Relaxed surfaces of SiNi2Zn3 (Fd-3m)

Miller indices refer to the conventional cell with roughly a = 10.6 Å. A slab's termination, or an adsorbate's site, needn't be the most stable one. Unless it was free, the lattice is the bulk crystal's, which may come from another functional.

A (100) slab (16 Ni, 8 Si and 24 Zn atoms), relaxed in r2SCAN with the first 31 atoms held:
48
Lattice="7.4893 0 0 0 7.4893 0 0 0 23.9073" pbc="T T F"
Zn 4.061 2.448 5.984
Zn 7.173 2.448 5.984
Zn 4.061 5.041 5.984
Zn 7.173 5.041 5.984
Zn 1.872 3.745 6.126
Ni 1.872 1.281 6.668
Ni 1.872 6.208 6.668
Si 0.01 0 6.94
Si 3.735 0 6.94
Ni 5.617 1.254 7.451
Ni 5.617 6.236 7.451
Zn 5.617 3.745 7.798
Zn 0.516 2.29 8.482
Zn 3.229 2.29 8.482
Zn 0.516 5.2 8.482
Zn 3.229 5.2 8.482
Zn 1.872 0 9.052
Ni 4.324 0 9.302
Ni 6.91 0 9.302
Si 5.617 1.872 9.712
Si 5.617 5.617 9.712
Ni 4.324 3.745 10.122
Ni 6.91 3.745 10.122
Zn 1.872 3.745 10.372
Zn 0.47 1.403 11.036
Zn 3.275 1.403 11.036
Zn 0.47 6.087 11.036
Zn 3.275 6.087 11.036
Zn 5.617 0 11.7
Ni 5.617 2.452 11.95
Ni 5.617 5.038 11.95
Si 3.753 3.745 12.394
Si 7.481 3.745 12.394
Ni 1.872 2.447 12.745
Ni 1.872 5.042 12.745
Zn 1.872 0 12.972
Zn 4.188 1.557 13.769
Zn 7.046 1.557 13.769
Zn 4.188 5.933 13.769
Zn 7.046 5.933 13.769
Zn 5.617 3.745 14.426
Ni 0.625 3.745 14.602
Ni 3.119 3.745 14.602
Si 1.872 1.872 15.079
Si 1.872 5.617 15.079
Zn 5.617 0 15.236
Ni 0.626 0 15.251
Ni 3.119 0 15.251

A (100) slab with H added as an adsorbate (1 H, 16 Ni, 8 Si and 24 Zn atoms), relaxed in r2SCAN with the first 31 atoms held:
49
Lattice="7.4893 0 0 0 7.4893 0 0 0 23.9073" pbc="T T F"
Zn 4.061 2.448 5.984
Zn 7.173 2.448 5.984
Zn 4.061 5.041 5.984
Zn 7.173 5.041 5.984
Zn 1.872 3.745 6.126
Ni 1.872 1.281 6.668
Ni 1.872 6.208 6.668
Si 0.01 0 6.94
Si 3.735 0 6.94
Ni 5.617 1.254 7.451
Ni 5.617 6.236 7.451
Zn 5.617 3.745 7.798
Zn 0.516 2.29 8.482
Zn 3.229 2.29 8.482
Zn 0.516 5.2 8.482
Zn 3.229 5.2 8.482
Zn 1.872 0 9.052
Ni 4.324 0 9.302
Ni 6.91 0 9.302
Si 5.617 1.872 9.712
Si 5.617 5.617 9.712
Ni 4.324 3.745 10.122
Ni 6.91 3.745 10.122
Zn 1.872 3.745 10.372
Zn 0.47 1.403 11.036
Zn 3.275 1.403 11.036
Zn 0.47 6.087 11.036
Zn 3.275 6.087 11.036
Zn 5.617 0 11.7
Ni 5.617 2.452 11.95
Ni 5.617 5.038 11.95
Si 0.002 3.745 12.386
Si 3.75 3.745 12.374
Ni 1.887 2.453 12.754
Ni 1.887 5.037 12.754
Zn 1.809 0 12.956
Zn 4.145 1.485 13.666
Zn 4.145 6.004 13.666
Zn 7.048 1.558 13.767
Zn 7.048 5.931 13.767
Zn 5.661 3.745 14.391
Ni 0.654 3.745 14.593
Ni 3.163 3.745 14.643
Si 1.864 1.871 15.088
Si 1.864 5.618 15.088
Ni 3.102 0 15.224
Zn 5.596 0 15.202
Ni 0.607 0 15.259
H 4.414 3.745 15.585

A (100) slab with H added as an adsorbate (1 H, 16 Ni, 8 Si and 24 Zn atoms), relaxed in r2SCAN with the first 31 atoms held:
49
Lattice="7.4893 0 0 0 7.4893 0 0 0 23.9073" pbc="T T F"
Zn 4.061 2.448 5.984
Zn 7.173 2.448 5.984
Zn 4.061 5.041 5.984
Zn 7.173 5.041 5.984
Zn 1.872 3.745 6.126
Ni 1.872 1.281 6.668
Ni 1.872 6.208 6.668
Si 0.01 0 6.94
Si 3.735 0 6.94
Ni 5.617 1.254 7.451
Ni 5.617 6.236 7.451
Zn 5.617 3.745 7.798
Zn 0.516 2.29 8.482
Zn 3.229 2.29 8.482
Zn 0.516 5.2 8.482
Zn 3.229 5.2 8.482
Zn 1.872 0 9.052
Ni 4.324 0 9.302
Ni 6.91 0 9.302
Si 5.617 1.872 9.712
Si 5.617 5.617 9.712
Ni 4.324 3.745 10.122
Ni 6.91 3.745 10.122
Zn 1.872 3.745 10.372
Zn 0.47 1.403 11.036
Zn 3.275 1.403 11.036
Zn 0.47 6.087 11.036
Zn 3.275 6.087 11.036
Zn 5.617 0 11.7
Ni 5.617 2.452 11.95
Ni 5.617 5.038 11.95
Si 3.756 3.745 12.388
Si 7.478 3.745 12.388
Ni 1.872 2.455 12.717
Ni 1.872 5.036 12.716
Zn 1.872 0.001 12.942
Zn 4.187 1.53 13.773
Zn 7.047 1.53 13.773
Zn 4.187 5.963 13.772
Zn 7.047 5.963 13.772
Zn 5.617 3.747 14.412
Ni 0.61 3.746 14.591
Ni 3.134 3.746 14.591
Si 1.872 1.903 14.985
Si 1.872 5.59 14.985
Ni 0.666 0.002 15.325
Ni 3.079 0.002 15.325
Zn 5.617 0.003 15.3
H 1.872 0.04 16.417

A (100) slab with H added as an adsorbate (1 H, 16 Ni, 8 Si and 24 Zn atoms), relaxed in r2SCAN with the first 31 atoms held:
49
Lattice="7.4893 0 0 0 7.4893 0 0 0 23.9073" pbc="T T F"
Ni 0.627 0 6.16
Ni 3.117 0 6.16
Zn 5.617 0 6.175
Si 1.872 1.876 6.317
Si 1.872 5.613 6.317
Ni 0.621 3.745 6.813
Ni 3.124 3.745 6.813
Zn 5.617 3.745 6.99
Zn 4.188 1.561 7.64
Zn 7.046 1.561 7.64
Zn 4.188 5.929 7.64
Zn 7.046 5.929 7.64
Zn 1.872 0 8.439
Ni 1.872 2.452 8.638
Ni 1.872 5.038 8.638
Si 0 3.745 9.048
Si 3.745 3.745 9.048
Ni 5.617 2.452 9.457
Ni 5.617 5.038 9.457
Zn 5.617 0 9.707
Zn 0.47 1.403 10.372
Zn 3.275 1.403 10.372
Zn 0.47 6.087 10.372
Zn 3.275 6.087 10.372
Zn 1.872 3.745 11.036
Ni 4.324 3.745 11.286
Ni 6.91 3.745 11.286
Si 5.617 1.872 11.696
Si 5.617 5.617 11.696
Ni 4.324 0 12.105
Ni 6.91 0 12.105
Zn 1.872 0.02 12.403
Zn 0.515 2.294 12.945
Zn 0.528 5.195 12.914
Zn 3.235 5.215 12.918
Zn 3.21 2.29 12.957
Zn 5.634 3.746 13.604
Ni 5.596 6.239 13.947
Ni 5.625 1.249 13.956
Si 0.007 7.457 14.422
Si 3.715 0.018 14.462
Ni 1.872 6.199 14.744
Ni 1.838 1.308 14.871
Zn 1.895 3.77 15.282
Zn 4.111 2.451 15.436
Zn 4.081 5.049 15.425
Zn 7.146 5.044 15.409
Zn 7.122 2.447 15.451
H 1.24 1.917 16.19

A (100) slab with CO added as an adsorbate (1 C, 16 Ni, 1 O, 8 Si and 24 Zn atoms), relaxed in r2SCAN with the first 31 atoms held:
50
Lattice="7.4893 0 0 0 7.4893 0 0 0 23.9073" pbc="T T F"
Zn 4.061 2.448 5.984
Zn 7.173 2.448 5.984
Zn 4.061 5.041 5.984
Zn 7.173 5.041 5.984
Zn 1.872 3.745 6.126
Ni 1.872 1.281 6.668
Ni 1.872 6.208 6.668
Si 0.01 0 6.94
Si 3.735 0 6.94
Ni 5.617 1.254 7.451
Ni 5.617 6.236 7.451
Zn 5.617 3.745 7.798
Zn 0.516 2.29 8.482
Zn 3.229 2.29 8.482
Zn 0.516 5.2 8.482
Zn 3.229 5.2 8.482
Zn 1.872 0 9.052
Ni 4.324 0 9.302
Ni 6.91 0 9.302
Si 5.617 1.872 9.712
Si 5.617 5.617 9.712
Ni 4.324 3.745 10.122
Ni 6.91 3.745 10.122
Zn 1.872 3.745 10.372
Zn 0.47 1.403 11.036
Zn 3.275 1.403 11.036
Zn 0.47 6.087 11.036
Zn 3.275 6.087 11.036
Zn 5.617 0 11.7
Ni 5.617 2.452 11.95
Ni 5.617 5.038 11.95
Si 3.751 3.745 12.379
Si 7.474 3.745 12.403
Ni 1.865 2.455 12.727
Ni 1.865 5.033 12.727
Zn 1.921 0 13
Zn 4.172 1.513 13.741
Zn 4.172 5.976 13.741
Zn 7.052 1.555 13.769
Zn 7.052 5.934 13.769
Zn 5.614 3.744 14.409
Ni 0.634 3.744 14.614
Ni 3.13 3.744 14.575
Si 1.901 1.875 15.033
Si 1.901 5.614 15.033
Ni 0.669 0 15.24
Zn 5.654 0 15.246
Ni 3.199 0 15.48
C 3.66 0.003 17.184
O 3.878 0.006 18.308
